Relaxed structures from a DFT study of H2S adsorbed on Ru(0001), with a full layer of H in fcc hollows

They can include metastable forms and reference structures, such as a clean host or a free molecule. Learned potentials proposed many of the starting structures, and made any amorphous part.

A slab (H18Ru64S), relaxed in r2SCAN+rVV10 with the first 32 atoms held:
83
Lattice="10.788 0 0 -5.394 9.3427 0 0 0 24" pbc="T T F"
Ru 0 1.557 5
Ru 2.697 1.557 5
Ru 5.394 1.557 5
Ru 8.091 1.557 5
Ru -1.349 3.893 5
Ru 1.349 3.893 5
Ru 4.045 3.893 5
Ru 6.743 3.893 5
Ru -2.697 6.229 5
Ru 0 6.229 5
Ru 2.697 6.229 5
Ru 5.394 6.229 5
Ru -4.045 8.564 5
Ru -1.349 8.564 5
Ru 1.349 8.564 5
Ru 4.045 8.564 5
Ru 1.349 0.779 7.126
Ru 4.045 0.779 7.126
Ru 6.743 0.779 7.126
Ru 9.44 0.779 7.126
Ru 0 3.114 7.126
Ru 2.697 3.114 7.126
Ru 5.394 3.114 7.126
Ru 8.091 3.114 7.126
Ru -1.349 5.45 7.126
Ru 1.349 5.45 7.126
Ru 4.045 5.45 7.126
Ru 6.743 5.45 7.126
Ru -2.697 7.786 7.126
Ru 0 7.786 7.126
Ru 2.697 7.786 7.126
Ru 5.394 7.786 7.126
Ru 0.005 1.554 9.232
Ru 2.702 1.556 9.235
Ru 5.399 1.554 9.233
Ru 8.096 1.555 9.232
Ru -1.343 3.891 9.23
Ru 1.355 3.889 9.234
Ru 4.049 3.889 9.235
Ru 6.747 3.891 9.231
Ru -2.692 6.226 9.235
Ru 0.005 6.226 9.23
Ru 2.702 6.226 9.233
Ru 5.4 6.225 9.23
Ru -4.04 8.561 9.23
Ru -1.344 8.561 9.23
Ru 1.353 8.561 9.232
Ru 4.051 8.562 9.232
Ru 1.356 0.772 11.337
Ru 4.054 0.775 11.338
Ru 6.751 0.774 11.337
Ru 9.446 0.774 11.337
Ru 0.006 3.111 11.337
Ru 2.707 3.111 11.342
Ru 5.402 3.11 11.337
Ru 8.098 3.111 11.335
Ru -1.34 5.445 11.337
Ru 1.357 5.446 11.338
Ru 4.053 5.446 11.337
Ru 6.749 5.445 11.337
Ru -2.69 7.782 11.337
Ru 0.007 7.781 11.336
Ru 2.705 7.782 11.337
Ru 5.402 7.781 11.336
H 2.706 0.003 12.376
H -1.337 2.332 12.373
H 1.331 2.313 12.358
H 4.079 2.316 12.369
H 6.755 2.33 12.372
H -2.687 4.667 12.372
H 0.016 4.661 12.377
H 2.708 4.695 12.368
H 5.399 4.663 12.375
H -4.035 7 12.372
H -1.34 7 12.372
H 1.358 7 12.373
H 4.058 7.002 12.372
H -5.381 9.337 12.373
H 0.01 9.337 12.373
H 2.708 9.338 12.374
H 2.284 1.771 14.787
H 1.331 3.447 14.761
S 2.535 3.029 15.182

A slab (H18Ru64S), relaxed in r2SCAN+rVV10 with the first 32 atoms held:
83
Lattice="10.788 0 0 -5.394 9.3427 0 0 0 24" pbc="T T F"
Ru 0 1.557 5
Ru 2.697 1.557 5
Ru 5.394 1.557 5
Ru 8.091 1.557 5
Ru -1.349 3.893 5
Ru 1.349 3.893 5
Ru 4.045 3.893 5
Ru 6.743 3.893 5
Ru -2.697 6.229 5
Ru 0 6.229 5
Ru 2.697 6.229 5
Ru 5.394 6.229 5
Ru -4.045 8.564 5
Ru -1.349 8.564 5
Ru 1.349 8.564 5
Ru 4.045 8.564 5
Ru 1.349 0.779 7.126
Ru 4.045 0.779 7.126
Ru 6.743 0.779 7.126
Ru 9.44 0.779 7.126
Ru 0 3.114 7.126
Ru 2.697 3.114 7.126
Ru 5.394 3.114 7.126
Ru 8.091 3.114 7.126
Ru -1.349 5.45 7.126
Ru 1.349 5.45 7.126
Ru 4.045 5.45 7.126
Ru 6.743 5.45 7.126
Ru -2.697 7.786 7.126
Ru 0 7.786 7.126
Ru 2.697 7.786 7.126
Ru 5.394 7.786 7.126
Ru 0.006 1.554 9.23
Ru 2.702 1.555 9.235
Ru 5.399 1.554 9.231
Ru 8.097 1.555 9.233
Ru -1.343 3.89 9.232
Ru 1.354 3.89 9.23
Ru 4.05 3.89 9.23
Ru 6.748 3.89 9.232
Ru -2.692 6.226 9.232
Ru 0.005 6.225 9.233
Ru 2.702 6.227 9.235
Ru 5.399 6.226 9.232
Ru -4.04 8.562 9.23
Ru -1.343 8.562 9.231
Ru 1.355 8.561 9.235
Ru 4.049 8.561 9.235
Ru 1.356 0.774 11.337
Ru 4.055 0.773 11.337
Ru 6.75 0.774 11.338
Ru 9.446 0.775 11.338
Ru 0.008 3.11 11.336
Ru 2.705 3.111 11.337
Ru 5.401 3.11 11.335
Ru 8.099 3.111 11.337
Ru -1.341 5.445 11.337
Ru 1.355 5.446 11.338
Ru 4.054 5.444 11.337
Ru 6.751 5.445 11.337
Ru -2.689 7.782 11.335
Ru 0.008 7.782 11.337
Ru 2.703 7.782 11.342
Ru 5.403 7.782 11.337
H 8.102 0.023 12.368
H -1.337 2.329 12.373
H 1.36 2.329 12.372
H 4.055 2.329 12.373
H 6.751 2.331 12.372
H -2.688 4.666 12.374
H 0.012 4.665 12.373
H 2.708 4.674 12.376
H 5.403 4.665 12.373
H -4.036 7.003 12.373
H -1.34 7.002 12.372
H 1.334 6.987 12.368
H 4.082 6.986 12.359
H -2.686 9.338 12.373
H 0.015 9.334 12.376
H 5.398 9.332 12.376
H 3.097 6.424 14.767
H 4.077 8.084 14.793
S 2.86 7.677 15.186

A slab (H18Ru64S), relaxed in r2SCAN+rVV10 with the first 32 atoms held:
83
Lattice="10.788 0 0 -5.394 9.3427 0 0 0 24" pbc="T T F"
Ru 0 1.557 5
Ru 2.697 1.557 5
Ru 5.394 1.557 5
Ru 8.091 1.557 5
Ru -1.349 3.893 5
Ru 1.349 3.893 5
Ru 4.045 3.893 5
Ru 6.743 3.893 5
Ru -2.697 6.229 5
Ru 0 6.229 5
Ru 2.697 6.229 5
Ru 5.394 6.229 5
Ru -4.045 8.564 5
Ru -1.349 8.564 5
Ru 1.349 8.564 5
Ru 4.045 8.564 5
Ru 1.349 0.779 7.126
Ru 4.045 0.779 7.126
Ru 6.743 0.779 7.126
Ru 9.44 0.779 7.126
Ru 0 3.114 7.126
Ru 2.697 3.114 7.126
Ru 5.394 3.114 7.126
Ru 8.091 3.114 7.126
Ru -1.349 5.45 7.126
Ru 1.349 5.45 7.126
Ru 4.045 5.45 7.126
Ru 6.743 5.45 7.126
Ru -2.697 7.786 7.126
Ru 0 7.786 7.126
Ru 2.697 7.786 7.126
Ru 5.394 7.786 7.126
Ru 0.005 1.554 9.233
Ru 2.702 1.555 9.233
Ru 5.399 1.554 9.232
Ru 8.096 1.554 9.233
Ru -1.343 3.89 9.231
Ru 1.354 3.89 9.233
Ru 4.051 3.89 9.232
Ru 6.748 3.89 9.232
Ru -2.692 6.226 9.233
Ru 0.005 6.226 9.232
Ru 2.702 6.226 9.233
Ru 5.399 6.226 9.232
Ru -4.04 8.561 9.232
Ru -1.343 8.561 9.231
Ru 1.354 8.562 9.232
Ru 4.051 8.561 9.233
Ru 1.354 0.773 11.337
Ru 4.054 0.774 11.337
Ru 6.751 0.774 11.337
Ru 9.448 0.774 11.338
Ru 0.006 3.111 11.336
Ru 2.704 3.112 11.337
Ru 5.402 3.111 11.336
Ru 8.099 3.11 11.337
Ru -1.341 5.445 11.337
Ru 1.357 5.445 11.338
Ru 4.053 5.445 11.338
Ru 6.75 5.445 11.337
Ru -2.69 7.781 11.337
Ru 0.008 7.781 11.337
Ru 2.705 7.782 11.337
Ru 5.402 7.782 11.337
H -1.338 2.33 12.373
H 1.351 2.33 12.36
H 4.062 2.326 12.367
H 6.754 2.33 12.372
H -2.687 4.666 12.373
H 0.012 4.665 12.374
H 2.707 4.67 12.375
H 5.403 4.665 12.374
H -4.034 7.002 12.373
H -1.338 7 12.373
H 1.358 7.002 12.373
H 4.056 7.002 12.372
H -5.385 9.337 12.375
H -2.682 9.337 12.37
H 0.008 9.339 12.375
H 2.707 9.337 12.373
H 3.241 1.198 14.608
S 2.307 2.022 15.107
H 2.729 1.827 16.368

A slab (H18Ru64S), relaxed in rev-vdW-DF2 with the first 32 atoms held:
83
Lattice="10.8452 0 0 -5.4226 9.3922 0 0 0 24.1272" pbc="T T F"
Ru 0 1.565 5.027
Ru 2.711 1.565 5.027
Ru 5.423 1.565 5.027
Ru 8.134 1.565 5.027
Ru -1.356 3.914 5.027
Ru 1.356 3.914 5.027
Ru 4.066 3.914 5.027
Ru 6.779 3.914 5.027
Ru -2.711 6.262 5.027
Ru 0 6.262 5.027
Ru 2.711 6.262 5.027
Ru 5.423 6.262 5.027
Ru -4.066 8.609 5.027
Ru -1.356 8.609 5.027
Ru 1.356 8.609 5.027
Ru 4.066 8.609 5.027
Ru 1.356 0.783 7.164
Ru 4.066 0.783 7.164
Ru 6.779 0.783 7.164
Ru 9.49 0.783 7.164
Ru 0 3.131 7.164
Ru 2.711 3.131 7.164
Ru 5.423 3.131 7.164
Ru 8.134 3.131 7.164
Ru -1.356 5.479 7.164
Ru 1.356 5.479 7.164
Ru 4.066 5.479 7.164
Ru 6.779 5.479 7.164
Ru -2.711 7.827 7.164
Ru 0 7.827 7.164
Ru 2.711 7.827 7.164
Ru 5.423 7.827 7.164
Ru 0.006 1.562 9.283
Ru 2.715 1.562 9.283
Ru 5.428 1.563 9.279
Ru 8.139 1.563 9.279
Ru -1.351 3.91 9.278
Ru 1.361 3.911 9.28
Ru 4.073 3.91 9.278
Ru 6.783 3.911 9.283
Ru -2.707 6.259 9.279
Ru 0.005 6.258 9.28
Ru 2.716 6.259 9.281
Ru 5.428 6.258 9.279
Ru -4.062 8.608 9.283
Ru -1.35 8.607 9.281
Ru 1.361 8.607 9.281
Ru 4.072 8.607 9.281
Ru 1.363 0.777 11.401
Ru 4.073 0.778 11.396
Ru 6.785 0.779 11.395
Ru 9.497 0.778 11.396
Ru 0.006 3.128 11.395
Ru 2.719 3.128 11.395
Ru 5.429 3.127 11.396
Ru 8.141 3.127 11.395
Ru -1.35 5.475 11.394
Ru 1.362 5.476 11.395
Ru 4.074 5.475 11.394
Ru 6.785 5.476 11.396
Ru -2.704 7.823 11.395
Ru 0.007 7.823 11.395
Ru 2.718 7.823 11.396
Ru 5.429 7.823 11.396
H -1.34 2.34 12.443
H 4.069 2.34 12.442
H 6.788 2.344 12.44
H 1.365 2.372 12.429
H -2.703 4.691 12.44
H 0.008 4.69 12.44
H 2.721 4.69 12.44
H 5.433 4.691 12.44
H -4.058 7.045 12.442
H -1.346 7.038 12.44
H 1.365 7.039 12.441
H 4.076 7.037 12.44
H -2.681 9.375 12.438
H 0.009 9.388 12.44
H 2.721 9.388 12.44
H 5.41 9.373 12.437
H 0.326 1.759 14.93
H 2.265 1.873 14.976
S 1.34 0.929 15.269

A slab (H18Ru64S), relaxed in vdW-DF2 with the first 32 atoms held:
83
Lattice="11.1785 0 0 -5.5893 9.6809 0 0 0 24.8688" pbc="T T F"
Ru 0 1.613 5.181
Ru 2.795 1.613 5.181
Ru 5.589 1.613 5.181
Ru 8.384 1.613 5.181
Ru -1.398 4.034 5.181
Ru 1.398 4.034 5.181
Ru 4.191 4.034 5.181
Ru 6.987 4.034 5.181
Ru -2.795 6.455 5.181
Ru 0 6.455 5.181
Ru 2.795 6.455 5.181
Ru 5.589 6.455 5.181
Ru -4.191 8.874 5.181
Ru -1.398 8.874 5.181
Ru 1.398 8.874 5.181
Ru 4.191 8.874 5.181
Ru 1.398 0.807 7.384
Ru 4.191 0.807 7.384
Ru 6.987 0.807 7.384
Ru 9.782 0.807 7.384
Ru 0 3.227 7.384
Ru 2.795 3.227 7.384
Ru 5.589 3.227 7.384
Ru 8.384 3.227 7.384
Ru -1.398 5.647 7.384
Ru 1.398 5.647 7.384
Ru 4.191 5.647 7.384
Ru 6.987 5.647 7.384
Ru -2.795 8.068 7.384
Ru 0 8.068 7.384
Ru 2.795 8.068 7.384
Ru 5.589 8.068 7.384
Ru 0.006 1.61 9.567
Ru 2.8 1.61 9.567
Ru 5.595 1.611 9.565
Ru 8.39 1.611 9.565
Ru -1.392 4.03 9.564
Ru 1.403 4.031 9.566
Ru 4.198 4.03 9.564
Ru 6.992 4.031 9.568
Ru -2.789 6.451 9.565
Ru 0.006 6.451 9.566
Ru 2.8 6.451 9.566
Ru 5.595 6.451 9.565
Ru -4.186 8.872 9.568
Ru -1.391 8.871 9.566
Ru 1.403 8.871 9.566
Ru 4.197 8.871 9.567
Ru 1.403 0.801 11.747
Ru 4.199 0.802 11.747
Ru 6.993 0.804 11.746
Ru 9.788 0.802 11.747
Ru 0.005 3.224 11.746
Ru 2.803 3.225 11.746
Ru 5.595 3.223 11.747
Ru 8.392 3.223 11.746
Ru -1.392 5.644 11.745
Ru 1.404 5.644 11.746
Ru 4.199 5.644 11.746
Ru 6.993 5.645 11.747
Ru -2.788 8.064 11.746
Ru 0.007 8.064 11.746
Ru 2.801 8.064 11.746
Ru 5.596 8.064 11.747
H -1.385 2.415 12.773
H 1.403 2.438 12.757
H 4.192 2.414 12.772
H 6.993 2.418 12.768
H -2.789 4.837 12.768
H 0.006 4.835 12.769
H 2.801 4.836 12.769
H 5.597 4.837 12.768
H -4.186 7.261 12.771
H -1.391 7.256 12.768
H 1.404 7.257 12.769
H 4.198 7.256 12.768
H -2.773 9.669 12.764
H 0.006 9.678 12.769
H 2.801 9.678 12.768
H 5.581 9.669 12.766
H 2.522 1.8 15.39
H 0.586 1.976 15.43
S 1.487 1.057 15.836
